Relaxed surfaces of ScTa3O6 (R-3)

Miller indices refer to the conventional cell with roughly a = 8.2 Å, c = 14.6 Å. A slab's termination, or an adsorbate's site, needn't be the most stable one. Unless it was free, the lattice is the bulk crystal's, which may come from another functional.

A (10-11) slab (24 O, 4 Sc and 12 Ta atoms), relaxed in r2SCAN:
40
Lattice="6.662 0 0 -1.6739 6.4483 0 0 0 26.3625" pbc="T T F"
O 4.187 2.202 7.503
O 0.192 0.876 7.857
Ta 4.876 0.526 8.2
Sc -0.517 5.624 8.439
O 1.339 6.242 8.459
O 4.011 5.121 8.791
O -0.406 3.666 8.874
Ta 4.298 3.059 9.215
Ta 0.166 1.924 9.68
O 2.335 2.496 9.794
O 1 0.009 10.307
Ta 3.132 0.61 10.381
Ta 3.959 5.951 10.794
O 2.038 5.309 11.125
O 4.289 3.815 11.269
O 0.335 2.692 11.603
Sc 2.163 3.427 11.782
Ta 5.145 2.056 11.895
O 3.114 1.52 12.276
O 5.837 0.232 12.603
O 2.465 3.653 13.759
O 5.188 2.365 14.086
Ta 3.157 1.829 14.467
Sc 6.139 0.457 14.581
O 1.305 1.193 14.759
O 4.014 0.07 15.094
O 4.591 5.024 15.237
Ta 2.669 4.382 15.569
Ta 5.17 3.275 15.982
O 0.64 3.876 16.056
O 5.967 1.389 16.568
Ta 1.474 1.961 16.682
Ta 4.004 0.826 17.147
O 2.047 0.219 17.488
O 2.617 5.212 17.571
O 5.29 4.091 17.904
Sc 0.483 4.709 17.923
Ta 3.427 3.358 18.162
O 1.449 3.009 18.505
O 4.115 1.682 18.859
